Relaxed crystal structures

Mg2SiO4 (Fd-3m), relaxed in r2SCAN+U:
{"group": "Fd-3m", "origin": 2, "cell": {"a": 8.061}, "sites": [["Mg", "16c", 0, 0, 0], ["Si", "8b", 0.375, 0.375, 0.375], ["O", "32e", 0.2558, 0.2558, 0.2558]]}
